Relaxed structures: P63mc MoN(10-11) on P63/mmc NiSb(10-10)

2 cells of MoN(10-11) on 4 of NiSb(10-10), with [11-2-3] along [1-210]; the film is strained by −2.6% and −4.8% in the plane and +2.5% along its normal. The learned potential PET-MAD placed the film on the substrate, for up to three pairs of terminations. DFT then relaxed up to 6 Å on each side of the interface, with the rest of the substrate held and the rest of the film rigid, and the same atoms of each slab alone.

The interface (64 Mo, 64 N, 32 Ni and 32 Sb atoms), relaxed in r2SCAN+rVV10:
192
Lattice="-7.8296 0 0 -3.9148 -10.203 0 0 0 43.2" pbc="T T F"
Sb -7.829 -8.929 7.53
Sb -3.914 -8.929 7.53
Sb -7.829 -3.827 7.53
Sb -3.914 -3.827 7.53
Ni -9.788 -10.173 8.69
Ni -5.873 -10.173 8.69
Ni -9.787 -7.685 8.689
Ni -5.872 -7.685 8.689
Ni -5.873 -5.072 8.69
Ni -1.959 -5.072 8.69
Ni -5.872 -2.583 8.689
Ni -1.957 -2.583 8.689
Sb -7.83 -6.378 9.614
Sb -3.916 -6.378 9.614
Sb -7.83 -1.276 9.614
Sb -3.916 -1.276 9.614
Sb -9.787 -8.928 10.889
Sb -5.872 -8.928 10.889
Sb -5.872 -3.826 10.889
Sb -1.958 -3.826 10.889
Ni -7.829 -7.644 11.964
Ni -3.914 -7.644 11.964
Ni -7.83 -5.109 11.963
Ni -3.915 -5.109 11.963
Ni -7.829 -2.543 11.964
Ni -3.914 -2.543 11.964
Ni -7.83 -0.008 11.963
Ni -3.915 -0.008 11.963
Sb -9.787 -6.377 13.084
Sb -5.872 -6.377 13.084
Sb -5.872 -1.275 13.084
Sb -1.957 -1.275 13.084
Sb -7.83 -8.928 14.214
Sb -3.915 -8.928 14.214
Sb -7.83 -3.826 14.214
Sb -3.915 -3.826 14.214
Ni -9.785 -7.636 15.337
Ni -5.866 -7.633 15.329
Ni -9.773 -5.087 15.349
Ni -1.955 -2.57 15.343
Ni -5.869 -0.018 15.333
Ni -1.967 -0.012 15.338
Ni -5.877 -5.084 15.362
Ni -5.882 -2.575 15.36
Sb -3.905 -6.307 16.43
Sb -3.918 -1.359 16.434
Sb -7.839 -1.318 16.428
Sb -7.826 -6.338 16.477
Sb -9.777 -8.92 17.581
Sb -5.865 -8.922 17.587
Sb -5.906 -3.824 17.729
Sb -1.947 -3.832 17.702
Ni -3.897 -7.642 18.542
Ni -3.899 -0.003 18.518
Ni -11.716 -10.201 18.55
Ni -7.872 -7.657 18.625
Ni -7.859 -5.136 18.825
Ni -3.943 -5.095 18.758
Ni -3.896 -2.568 18.8
Ni -7.831 -2.512 18.753
Sb -5.893 -6.476 19.661
Sb -5.779 -1.206 19.737
Sb -1.939 -1.177 19.683
Sb -9.893 -6.38 19.828
N -4.62 -8.334 21.824
N -5.593 -5.745 21.798
N -6.613 -3.228 21.786
N -7.565 -0.66 21.887
Mo -3.606 -5.047 22.09
Mo -4.68 -2.519 22.1
Mo -9.551 -10.171 22.166
Mo -5.531 -10.138 22.205
Mo -10.498 -7.616 22.172
Mo -6.498 -7.61 22.156
Mo -7.481 -5.019 22.157
Mo -8.469 -2.47 22.169
N -7.594 -9.454 22.263
N -1.689 -4.348 22.256
N -8.547 -6.92 22.392
N -2.728 -1.823 22.395
N -3.655 -6.499 23.721
N -4.639 -3.977 23.702
N -5.61 -1.422 23.74
N -10.507 -9.075 23.794
Mo -2.695 -3.333 23.845
Mo -8.54 -8.413 23.879
Mo -4.674 -8.374 23.92
Mo -5.666 -5.858 23.863
Mo -9.558 -5.766 23.853
Mo -6.644 -3.269 23.883
Mo -7.629 -0.74 23.925
Mo -3.707 -0.664 23.863
N -7.581 -5.096 24.347
N -5.638 -10.194 24.375
N -6.616 -7.662 24.393
N -8.582 -2.565 24.355
N -9.369 -7.194 25.531
N -3.496 -2.1 25.517
N -8.389 -9.756 25.566
N -2.517 -4.654 25.552
Mo -10.325 -9.013 26.002
Mo -6.432 -9.034 26.025
Mo -7.417 -6.486 26.009
Mo -3.474 -6.488 25.983
Mo -8.389 -3.937 26.014
Mo -4.452 -3.912 26.001
Mo -5.431 -1.39 25.99
Mo -1.551 -1.389 26.015
N -5.465 -5.76 26.112
N -6.45 -3.212 26.137
N -7.425 -0.66 26.146
N -4.492 -8.31 26.157
N -7.48 -7.969 27.578
N -8.453 -5.409 27.592
N -1.608 -2.867 27.578
N -2.581 -0.307 27.592
Mo -8.491 -9.828 27.71
Mo -4.532 -9.807 27.703
Mo -9.475 -7.235 27.724
Mo -5.538 -7.209 27.69
Mo -6.49 -4.705 27.703
Mo -2.619 -4.726 27.71
Mo -7.496 -2.108 27.69
Mo -3.603 -2.133 27.724
N -10.432 -9.079 28.177
N -3.605 -6.538 28.166
N -4.56 -3.977 28.177
N -5.563 -1.437 28.166
N -5.343 -8.613 29.346
N -7.3 -3.511 29.346
N -6.361 -6.093 29.368
N -0.488 -0.991 29.368
Mo -7.303 -7.939 29.802
Mo -3.426 -7.898 29.839
Mo -4.406 -5.39 29.83
Mo -8.301 -5.309 29.813
Mo -5.383 -2.796 29.839
Mo -1.431 -2.837 29.802
Mo -6.363 -0.288 29.83
Mo -2.429 -0.207 29.813
N -8.344 -9.752 29.946
N -9.289 -7.177 29.928
N -2.472 -4.651 29.946
N -3.417 -2.075 29.928
N -11.323 -9.397 31.367
N -4.473 -6.846 31.383
N -5.451 -4.296 31.367
N -6.43 -1.744 31.383
Mo -9.368 -8.655 31.491
Mo -5.496 -8.685 31.535
Mo -6.482 -6.142 31.528
Mo -2.503 -6.132 31.501
Mo -7.454 -3.583 31.535
Mo -3.496 -3.554 31.491
Mo -4.46 -1.031 31.501
Mo -0.609 -1.041 31.528
N -7.447 -7.967 31.997
N -8.423 -5.412 31.998
N -1.574 -2.866 31.997
N -2.55 -0.31 31.998
N -9.173 -10.054 33.172
N -10.16 -7.508 33.184
N -3.301 -4.953 33.172
N -4.288 -2.406 33.184
Mo -11.129 -9.345 33.573
Mo -4.283 -6.78 33.578
Mo -5.257 -4.243 33.573
Mo -6.24 -1.678 33.578
Mo -7.247 -9.345 33.696
Mo -8.229 -6.797 33.696
Mo -9.205 -4.243 33.696
Mo -2.356 -1.695 33.696
N -5.301 -8.632 33.762
N -6.287 -6.083 33.765
N -7.259 -3.53 33.762
N -0.414 -0.982 33.765
Mo -9.344 -10.124 35.276
Mo -5.311 -10.082 35.291
N -8.248 -8.257 35.259
Mo -10.325 -7.576 35.279
Mo -6.287 -7.532 35.293
N -9.226 -5.707 35.257
Mo -7.268 -4.98 35.291
Mo -3.472 -5.022 35.276
N -2.375 -3.155 35.259
Mo -4.453 -2.474 35.279
Mo -8.245 -2.43 35.293
N -3.354 -0.605 35.257
N -11.193 -9.37 35.715
N -4.34 -6.819 35.719
N -5.321 -4.269 35.715
N -6.298 -1.717 35.719

The strained slab of P63mc MoN(10-11) alone (64 Mo and 64 N atoms), relaxed in r2SCAN+rVV10:
128
Lattice="-7.8296 0 0 -3.9148 -10.203 0 0 0 28" pbc="T T F"
N -4.618 -8.39 7.037
N -5.594 -5.839 7.028
N -6.576 -3.289 7.037
N -7.551 -0.737 7.028
Mo -10.466 -7.66 7.421
Mo -3.615 -5.111 7.422
Mo -4.594 -2.559 7.421
Mo -5.572 -0.009 7.422
Mo -5.47 -10.19 7.488
N -7.561 -9.51 7.502
Mo -6.454 -7.631 7.491
N -8.541 -6.963 7.496
Mo -7.428 -5.088 7.488
N -9.518 -4.409 7.502
Mo -8.411 -2.529 7.491
N -2.668 -1.861 7.496
N -10.467 -9.11 8.98
N -3.617 -6.562 8.978
N -4.594 -4.008 8.98
N -5.574 -1.46 8.978
Mo -8.53 -8.409 9.109
Mo -9.51 -5.857 9.102
Mo -2.658 -3.308 9.109
Mo -3.637 -0.755 9.102
Mo -4.648 -8.42 9.157
Mo -5.629 -5.866 9.152
Mo -6.605 -3.319 9.157
Mo -7.586 -0.765 9.152
N -6.583 -7.69 9.602
N -7.566 -5.14 9.6
N -8.54 -2.589 9.602
N -1.693 -0.038 9.6
N -8.366 -9.798 10.779
N -9.34 -7.241 10.778
N -2.494 -4.696 10.779
N -3.468 -2.139 10.778
Mo -10.303 -9.06 11.23
Mo -7.396 -6.531 11.244
Mo -3.451 -6.526 11.218
Mo -4.43 -3.958 11.23
Mo -5.408 -1.424 11.218
Mo -1.524 -1.429 11.244
Mo -6.415 -9.082 11.251
Mo -8.373 -3.98 11.251
N -4.47 -8.356 11.384
N -5.441 -5.801 11.357
N -6.427 -3.255 11.384
N -7.398 -0.699 11.357
N -7.452 -8.01 12.812
N -8.425 -5.45 12.826
N -1.58 -2.908 12.812
N -2.553 -0.348 12.826
Mo -8.463 -9.869 12.944
Mo -4.505 -9.848 12.938
Mo -5.51 -7.25 12.925
Mo -2.591 -4.767 12.944
Mo -6.462 -4.746 12.938
Mo -7.468 -2.149 12.925
Mo -9.447 -7.276 12.959
Mo -3.575 -2.174 12.959
N -10.404 -9.119 13.411
N -3.577 -6.579 13.401
N -4.532 -4.018 13.411
N -5.535 -1.478 13.401
N -5.315 -8.654 14.58
N -6.333 -6.134 14.603
N -7.272 -3.552 14.58
N -0.46 -1.032 14.603
Mo -7.276 -7.979 15.037
Mo -8.273 -5.349 15.048
Mo -1.403 -2.878 15.037
Mo -2.401 -0.248 15.048
Mo -3.397 -7.939 15.073
Mo -4.378 -5.431 15.065
Mo -5.355 -2.837 15.073
Mo -6.335 -0.329 15.065
N -8.316 -9.793 15.18
N -9.261 -7.218 15.163
N -2.444 -4.692 15.18
N -3.389 -2.116 15.163
N -11.295 -9.438 16.601
N -4.445 -6.886 16.617
N -5.423 -4.337 16.601
N -6.402 -1.785 16.617
Mo -9.341 -8.696 16.726
Mo -2.475 -6.173 16.735
Mo -3.468 -3.594 16.726
Mo -4.432 -1.072 16.735
Mo -5.468 -8.726 16.77
Mo -6.453 -6.183 16.762
Mo -7.426 -3.624 16.77
Mo -0.581 -1.082 16.762
N -7.418 -8.008 17.231
N -8.395 -5.453 17.233
N -1.546 -2.906 17.231
N -2.522 -0.351 17.233
N -9.145 -10.095 18.406
N -10.132 -7.548 18.418
N -3.273 -4.994 18.406
N -4.26 -2.447 18.418
Mo -11.101 -9.386 18.808
Mo -4.255 -6.821 18.812
Mo -5.229 -4.284 18.808
Mo -6.212 -1.719 18.812
Mo -7.219 -9.385 18.93
Mo -8.2 -6.838 18.931
Mo -9.177 -4.284 18.93
Mo -2.328 -1.736 18.931
N -5.273 -8.673 18.997
N -6.259 -6.124 18.999
N -7.231 -3.571 18.997
N -8.216 -1.023 18.999
Mo -9.316 -10.165 20.51
Mo -5.282 -10.122 20.525
N -8.22 -8.297 20.493
Mo -10.297 -7.617 20.513
Mo -6.259 -7.573 20.527
N -9.198 -5.747 20.491
Mo -3.444 -5.063 20.51
Mo -7.24 -5.021 20.525
N -2.347 -3.196 20.493
Mo -8.217 -2.471 20.527
Mo -4.425 -2.515 20.513
N -3.326 -0.646 20.491
N -11.165 -9.411 20.95
N -5.293 -4.31 20.95
N -4.312 -6.859 20.954
N -6.27 -1.758 20.954
